Relaxed structures: Pnma Co2Si(100) on Pnma Ni2Si(100)

1 cell of Co2Si(100) on 1 of Ni2Si(100), with [010] along [010]; the film is strained by +1.1% and +0.2% in the plane and −0.3% along its normal. The learned potential PET-MAD placed the film on the substrate, for up to three pairs of terminations. DFT then relaxed up to 6 Å on each side of the interface, with the rest of the substrate held and the rest of the film rigid, and the same atoms of each slab alone.

The interface (20 Co, 20 Ni and 20 Si atoms), relaxed in r2SCAN+rVV10:
60
Lattice="3.698 0 0 0 6.9961 0 0 0 38.4" pbc="T T F"
Ni 2.776 1.722 7.666
Ni 0.926 4.984 7.951
Si 0.926 2.739 8.503
Si 2.776 6.193 8.597
Ni 0.926 0.436 8.716
Ni 2.776 3.917 9.207
Ni 2.775 1.501 9.983
Ni 0.927 5.511 10.308
Ni 0.925 3.04 10.869
Si 0.926 0.74 11.094
Si 2.775 4.264 11.475
Ni 2.775 6.542 11.728
Ni 2.772 2.028 12.351
Ni 0.925 4.943 12.737
Ni 0.925 0.418 13.367
Si 0.925 2.7 13.553
Si 2.774 6.188 13.955
Ni 2.774 3.914 14.158
Ni 2.774 1.428 14.781
Ni 0.925 5.542 15.203
Ni 0.925 3.065 15.805
Si 0.925 0.782 16.019
Si 2.775 4.274 16.431
Ni 2.775 6.551 16.643
Ni 2.775 2.048 17.212
Ni 0.926 4.934 17.637
Ni 0.926 0.407 18.255
Si 0.926 2.679 18.517
Ni 2.775 3.938 19.042
Si 2.775 6.249 18.98
Co 2.775 1.49 19.662
Co 0.926 5.477 20.062
Co 0.927 3.043 20.741
Si 0.926 0.74 20.845
Si 2.776 4.234 21.342
Co 2.775 6.535 21.439
Co 2.776 1.958 22.068
Co 0.927 5.018 22.455
Co 0.927 0.448 23.105
Si 0.927 2.756 23.216
Si 2.776 6.253 23.709
Co 2.775 3.945 23.826
Co 2.776 1.523 24.455
Co 0.927 5.478 24.839
Co 0.926 3.048 25.482
Si 0.927 0.73 25.605
Si 2.776 4.232 26.083
Co 2.775 6.544 26.233
Co 2.775 1.949 26.855
Co 0.927 5.044 27.209
Co 0.926 0.439 27.884
Si 0.926 2.756 27.908
Co 2.775 3.947 28.5
Si 2.776 6.293 28.524
Co 2.775 1.588 29.292
Co 0.925 5.379 29.625
Co 0.927 3.051 30.112
Si 0.927 0.695 30.274
Si 2.776 4.272 30.715
Co 2.776 6.516 30.84

The slab of Pnma Ni2Si(100) alone (20 Ni and 10 Si atoms), relaxed in r2SCAN+rVV10:
30
Lattice="3.698 0 0 0 6.9961 0 0 0 25.6" pbc="T T F"
Ni 2.776 1.722 7.23
Ni 0.926 4.984 7.515
Si 0.926 2.739 8.067
Si 2.776 6.193 8.161
Ni 0.926 0.436 8.28
Ni 2.776 3.917 8.771
Ni 2.775 1.501 9.547
Ni 0.927 5.511 9.872
Ni 0.925 3.04 10.433
Si 0.926 0.74 10.658
Si 2.775 4.264 11.039
Ni 2.775 6.542 11.292
Ni 2.772 2.028 11.915
Ni 0.925 4.943 12.301
Ni 0.925 0.418 12.931
Si 0.925 2.7 13.117
Si 2.774 6.185 13.529
Ni 2.774 3.905 13.746
Ni 2.774 1.427 14.35
Ni 0.925 5.502 14.756
Ni 0.925 3.062 15.412
Si 0.925 0.777 15.597
Si 2.774 4.254 16.034
Ni 2.774 6.539 16.094
Ni 2.774 1.969 16.856
Ni 0.925 5.125 17.28
Ni 0.925 0.504 17.851
Si 0.925 2.793 17.953
Ni 2.774 4.004 18.353
Si 2.774 6.324 18.384

The strained slab of Pnma Co2Si(100) alone (20 Co and 10 Si atoms), relaxed in r2SCAN+rVV10:
30
Lattice="3.698 0 0 0 6.9961 0 0 0 24" pbc="T T F"
Co 2.777 1.789 6.529
Co 0.928 5.418 6.745
Si 0.928 0.668 7.274
Si 2.777 4.261 7.465
Co 0.928 2.988 7.585
Co 2.777 6.556 8.027
Co 2.777 1.961 8.762
Co 0.928 5.03 9.024
Co 0.928 0.459 9.663
Si 0.928 2.774 9.869
Si 2.777 6.262 10.268
Co 2.777 3.974 10.432
Co 2.777 1.515 11.081
Co 0.928 5.503 11.424
Co 0.927 3.059 12.092
Si 0.928 0.742 12.216
Si 2.778 4.244 12.693
Co 2.777 6.556 12.844
Co 2.776 1.961 13.465
Co 0.928 5.056 13.82
Co 0.927 0.451 14.495
Si 0.927 2.767 14.519
Co 2.776 3.959 15.11
Si 2.777 6.305 15.134
Co 2.777 1.6 15.903
Co 0.927 5.391 16.236
Co 0.928 3.063 16.723
Si 0.929 0.707 16.885
Si 2.778 4.284 17.326
Co 2.777 6.528 17.45

The interface (20 Co, 20 Ni and 20 Si atoms), relaxed in r2SCAN+rVV10:
60
Lattice="3.698 0 0 0 6.9961 0 0 0 38.4" pbc="T T F"
Ni 0.925 4.843 7.589
Ni 0.927 0.346 8.208
Si 0.927 2.627 8.242
Si 2.776 6.073 8.293
Ni 2.775 3.864 8.899
Ni 2.775 1.465 9.366
Ni 0.927 5.466 9.89
Ni 0.925 3.023 10.532
Si 0.927 0.732 10.569
Si 2.775 4.254 11.132
Ni 2.775 6.543 11.218
Ni 2.772 1.973 11.863
Ni 0.924 4.97 12.305
Ni 0.925 0.418 12.884
Si 0.925 2.7 13.07
Si 2.774 6.198 13.474
Ni 2.774 3.917 13.66
Ni 2.775 1.428 14.314
Ni 0.925 5.568 14.739
Ni 0.927 3.088 15.317
Si 0.927 0.807 15.562
Si 2.776 4.296 15.945
Ni 2.776 6.569 16.175
Ni 2.777 2.073 16.738
Ni 0.928 4.958 17.168
Ni 0.929 0.424 17.8
Si 0.929 2.715 18.016
Si 2.778 6.244 18.503
Ni 2.778 3.955 18.567
Ni 2.779 1.506 19.177
Co 0.93 5.509 19.595
Co 0.93 3.062 20.245
Si 0.93 0.764 20.412
Si 2.779 4.25 20.875
Co 2.779 6.558 20.994
Co 2.78 1.975 21.61
Co 0.931 5.031 21.999
Co 0.931 0.461 22.652
Si 0.931 2.775 22.74
Si 2.78 6.262 23.257
Co 2.78 3.962 23.369
Co 2.78 1.534 23.989
Co 0.931 5.485 24.391
Co 0.931 3.054 25.006
Si 0.932 0.748 25.144
Si 2.78 4.244 25.639
Co 2.78 6.563 25.762
Co 2.78 1.97 26.374
Co 0.931 5.061 26.767
Co 0.933 0.462 27.427
Si 0.931 2.776 27.448
Si 2.782 6.252 28.026
Co 2.779 3.941 28.078
Co 2.781 1.539 28.737
Co 0.932 5.402 29.207
Co 0.931 3.051 29.68
Si 0.934 0.781 30.044
Si 2.78 4.272 30.358
Co 2.782 6.56 30.352
Co 2.781 2.002 30.934

The slab of Pnma Ni2Si(100) alone (20 Ni and 10 Si atoms), relaxed in r2SCAN+rVV10:
30
Lattice="3.698 0 0 0 6.9961 0 0 0 25.6" pbc="T T F"
Ni 0.925 4.843 7.108
Ni 0.927 0.346 7.727
Si 0.927 2.627 7.761
Si 2.776 6.073 7.812
Ni 2.775 3.864 8.418
Ni 2.775 1.465 8.885
Ni 0.927 5.466 9.409
Si 0.927 0.732 10.088
Ni 0.925 3.023 10.051
Si 2.775 4.254 10.651
Ni 2.775 6.543 10.737
Ni 2.772 1.973 11.382
Ni 0.924 4.97 11.824
Ni 0.925 0.418 12.403
Si 0.925 2.7 12.589
Si 2.774 6.198 12.993
Ni 2.774 3.917 13.179
Ni 2.774 1.424 13.808
Ni 0.925 5.536 14.257
Ni 0.924 3.07 14.829
Si 0.925 0.805 15.079
Si 2.773 4.23 15.52
Ni 2.774 6.525 15.63
Ni 2.773 2.014 16.229
Ni 0.924 4.946 16.748
Ni 0.924 0.36 17.272
Si 0.924 2.576 17.938
Ni 2.773 3.865 17.907
Si 2.773 6.156 17.925
Ni 2.773 1.351 18.563

The strained slab of Pnma Co2Si(100) alone (20 Co and 10 Si atoms), relaxed in r2SCAN+rVV10:
30
Lattice="3.698 0 0 0 6.9961 0 0 0 25.6" pbc="T T F"
Co 0.938 5.511 7.246
Si 0.938 0.773 7.794
Co 0.938 3.075 7.823
Si 2.787 4.239 8.192
Co 2.787 6.512 8.502
Co 2.787 1.864 8.969
Co 0.938 5.035 9.451
Co 0.938 0.427 10.09
Si 0.938 2.737 10.139
Si 2.787 6.259 10.73
Co 2.787 3.948 10.752
Co 2.787 1.538 11.388
Co 0.938 5.465 11.821
Co 0.938 3.043 12.412
Si 0.939 0.736 12.557
Si 2.787 4.232 13.052
Co 2.787 6.551 13.175
Co 2.787 1.958 13.787
Co 0.937 5.049 14.18
Co 0.939 0.45 14.84
Si 0.938 2.764 14.861
Si 2.788 6.24 15.44
Co 2.786 3.929 15.492
Co 2.788 1.527 16.15
Co 0.939 5.39 16.62
Co 0.937 3.039 17.094
Si 0.941 0.77 17.457
Si 2.787 4.26 17.771
Co 2.789 6.549 17.765
Co 2.788 1.99 18.347

The interface (20 Co, 20 Ni and 20 Si atoms), relaxed in r2SCAN+rVV10:
60
Lattice="3.698 0 0 0 6.9961 0 0 0 38.4" pbc="T T F"
Ni 0.924 0.457 7.699
Si 0.925 2.733 7.783
Si 2.773 6.284 8.163
Ni 2.773 3.982 8.293
Ni 2.773 1.614 8.855
Ni 0.925 5.438 9.256
Si 0.926 0.747 10.016
Ni 0.925 3.05 10.055
Si 2.775 4.261 10.562
Ni 2.774 6.555 10.641
Ni 2.773 1.965 11.349
Ni 0.924 4.97 11.753
Ni 0.924 0.415 12.326
Si 0.925 2.7 12.532
Si 2.774 6.198 12.936
Ni 2.774 3.917 13.122
Ni 2.773 1.421 13.784
Ni 0.924 5.579 14.201
Ni 0.923 3.088 14.779
Si 0.924 0.812 15.03
Si 2.772 4.298 15.4
Ni 2.772 6.572 15.633
Ni 2.772 2.077 16.208
Ni 0.923 4.947 16.632
Ni 0.923 0.42 17.261
Si 0.923 2.708 17.485
Si 2.771 6.238 17.934
Ni 2.772 3.949 18.051
Ni 2.771 1.483 18.639
Ni 0.922 5.504 19.06
Co 0.922 3.045 19.708
Si 0.922 0.772 19.907
Si 2.771 4.208 20.374
Co 2.771 6.535 20.444
Co 2.771 1.95 21.082
Co 0.922 5.002 21.469
Co 0.922 0.435 22.13
Si 0.922 2.747 22.217
Si 2.771 6.23 22.717
Co 2.771 3.927 22.838
Co 2.771 1.503 23.473
Co 0.922 5.449 23.853
Co 0.922 3.02 24.483
Si 0.922 0.715 24.619
Si 2.771 4.211 25.102
Co 2.771 6.529 25.225
Co 2.771 1.953 25.869
Co 0.921 4.994 26.221
Co 0.923 0.439 26.872
Si 0.922 2.745 26.991
Si 2.772 6.223 27.443
Co 2.77 3.916 27.646
Co 2.772 1.479 28.255
Co 0.923 5.437 28.57
Co 0.92 3.013 29.243
Si 0.922 0.759 29.694
Co 2.77 6.468 29.762
Si 2.769 4.13 29.997
Co 2.77 1.874 30.517
Co 0.92 5.22 30.833

The slab of Pnma Ni2Si(100) alone (20 Ni and 10 Si atoms), relaxed in r2SCAN+rVV10:
30
Lattice="3.698 0 0 0 6.9961 0 0 0 25.6" pbc="T T F"
Ni 0.924 0.457 7.229
Si 0.925 2.733 7.313
Si 2.773 6.284 7.693
Ni 2.773 3.982 7.823
Ni 2.773 1.614 8.385
Ni 0.925 5.438 8.785
Si 0.926 0.747 9.546
Ni 0.925 3.05 9.585
Si 2.775 4.261 10.092
Ni 2.774 6.555 10.171
Ni 2.773 1.965 10.879
Ni 0.924 4.97 11.283
Ni 0.924 0.415 11.855
Si 0.925 2.7 12.062
Si 2.774 6.198 12.465
Ni 2.774 3.917 12.652
Ni 2.773 1.384 13.334
Ni 0.925 5.639 13.729
Ni 0.924 3.089 14.272
Si 0.924 0.842 14.713
Si 2.773 4.28 14.947
Ni 2.774 6.571 15.292
Ni 2.773 2.078 15.74
Ni 0.924 4.987 16.089
Ni 0.924 0.432 16.95
Ni 2.773 3.958 17.338
Si 0.924 2.744 17.614
Si 2.773 6.257 17.671
Ni 2.773 1.519 18.144
Ni 0.924 5.169 18.432

The strained slab of Pnma Co2Si(100) alone (20 Co and 10 Si atoms), relaxed in r2SCAN+rVV10:
30
Lattice="3.698 0 0 0 6.9961 0 0 0 24" pbc="T T F"
Co 0.919 2.997 6.523
Si 0.919 0.766 6.622
Si 2.768 4.176 7.038
Co 2.768 6.529 7.241
Co 2.768 1.854 7.734
Co 0.919 5.066 8.057
Co 0.919 0.434 8.849
Si 0.919 2.778 8.816
Si 2.768 6.233 9.432
Co 2.768 3.926 9.467
Co 2.768 1.518 10.132
Co 0.919 5.429 10.499
Co 0.919 3.016 11.112
Si 0.919 0.715 11.283
Si 2.768 4.204 11.754
Co 2.768 6.522 11.877
Co 2.768 1.946 12.521
Co 0.919 4.987 12.873
Co 0.921 0.432 13.524
Si 0.919 2.738 13.643
Si 2.769 6.216 14.094
Co 2.768 3.909 14.298
Co 2.77 1.472 14.906
Co 0.92 5.429 15.222
Co 0.918 3.006 15.895
Si 0.92 0.752 16.346
Co 2.768 6.461 16.414
Si 2.767 4.122 16.648
Co 2.768 1.866 17.169
Co 0.917 5.213 17.484
